Relaxed crystal structures

LiMoF5 (P4/n), relaxed in r2SCAN:
{"group": "P4/n", "origin": 1, "cell": {"a": 6.833, "c": 4.056}, "sites": [["Li", "2a", 0, 0, 0], ["Mo", "2c", 0, 0.5, 0.2416], ["F", "2c", 0, 0.5, 0.7417], ["F", "8g", 0.0606, 0.2249, 0.2388]]}

LiWF5 (P4/n), relaxed in r2SCAN:
{"group": "P4/n", "origin": 1, "cell": {"a": 6.842, "c": 4.065}, "sites": [["Li", "2a", 0, 0, 0], ["W", "2c", 0, 0.5, 0.2412], ["F", "2c", 0, 0.5, 0.7412], ["F", "8g", 0.0622, 0.2238, 0.2381]]}

Li2PdF5 (I4/m), relaxed in r2SCAN:
{"group": "I4/m", "cell": {"a": 6.472, "c": 4.526}, "sites": [["Pd", "2a", 0, 0, 0], ["Li", "4d", 0, 0.5, 0.25], ["F", "2b", 0, 0, 0.5], ["F", "8h", 0.0692, 0.2934, 0]]}

Li2PdF5 (C2/c), relaxed in r2SCAN:
{"group": "C2/c", "cell": {"a": 9.934, "b": 5.105, "c": 7.459, "beta": 112.08}, "sites": [["Pd", "4a", 0, 0, 0], ["Li", "8f", 0.1305, 0.4887, 0.2263], ["F", "4e", 0, 0.7793, 0.25], ["F", "8f", 0.1878, 0.155, 0.1543], ["F", "8f", 0.9145, 0.3268, 0.0481]]}

Li2PdF5 (P-1), relaxed in r2SCAN:
{"group": "P-1", "cell": {"a": 5.209, "b": 5.39, "c": 7.837, "alpha": 109.05, "beta": 98.53, "gamma": 111.79}, "sites": [["Pd", "1a", 0, 0, 0], ["Pd", "1b", 0, 0, 0.5], ["Li", "2i", 0.3534, 0.7537, 0.2703], ["Li", "2i", 0.3685, 0.7331, 0.8143], ["F", "2i", 0.7753, 0.0233, 0.2909], ["F", "2i", 0.6316, 0.8338, 0.542], ["F", "2i", -0.0276, 0.6327, 0.3303], ["F", "2i", 0.3394, 0.3862, 0.1507], ["F", "2i", 0.273, 0.8368, 0.0482]]}

Li2PdF5 (Cc), relaxed in r2SCAN:
{"group": "Cc", "cell": {"a": 7.168, "b": 8.401, "c": 7.945, "beta": 116.75}, "sites": [["Pd", "4a", 0, -0.0062, 0], ["Li", "4a", 0.0052, 0.337, 0.2497], ["Li", "4a", 0.1451, 0.2854, 0.8943], ["F", "4a", 0.0021, 0.8975, 0.253], ["F", "4a", 0.0731, 0.2162, 0.0888], ["F", "4a", 0.9173, 0.7767, 0.8996], ["F", "4a", 0.2938, 0.9616, 0.0838], ["F", "4a", 0.697, 0.0161, 0.9088]]}

LiPd2F5 (Cc), relaxed in r2SCAN:
{"group": "Cc", "cell": {"a": 13.662, "b": 5.264, "c": 5.753, "beta": 102.69}, "sites": [["Pd", "4a", 0.142, 0.2516, 0.265], ["Pd", "4a", 0.846, 0.2505, 0.1912], ["Li", "4a", 0.0121, 0.7573, 0.1552], ["F", "4a", -0.0027, 0.0849, 0.2788], ["F", "4a", 0.0862, 0.5772, 0.4208], ["F", "4a", 0.8947, 0.5851, 0.037], ["F", "4a", 0.1914, 0.0935, 0.6215], ["F", "4a", 0.792, 0.0848, 0.8369]]}

LiPd2F5 (C2221), relaxed in r2SCAN:
{"group": "C222_1", "cell": {"a": 5.169, "b": 15.601, "c": 4.876}, "sites": [["Li", "4b", 0, 0.0006, 0.25], ["Pd", "4b", 0, 0.1945, 0.25], ["Pd", "4b", 0, 0.4049, 0.25], ["F", "4a", 0.6978, 0, 0], ["F", "8c", 0.1532, 0.0887, 0.0037], ["F", "8c", 0.1671, 0.3003, 0.0156]]}

LiPd2F5 (C2/c), relaxed in r2SCAN:
{"group": "C2/c", "cell": {"a": 16.151, "b": 4.659, "c": 5.507, "beta": 101.45}, "sites": [["Pd", "8f", 0.147, 0.2428, 0.4311], ["Li", "4e", 0, 0.2248, 0.75], ["F", "4a", 0, 0, 0], ["F", "8f", 0.0998, 0.4353, 0.7056], ["F", "8f", 0.1958, -0.0735, 0.6576]]}
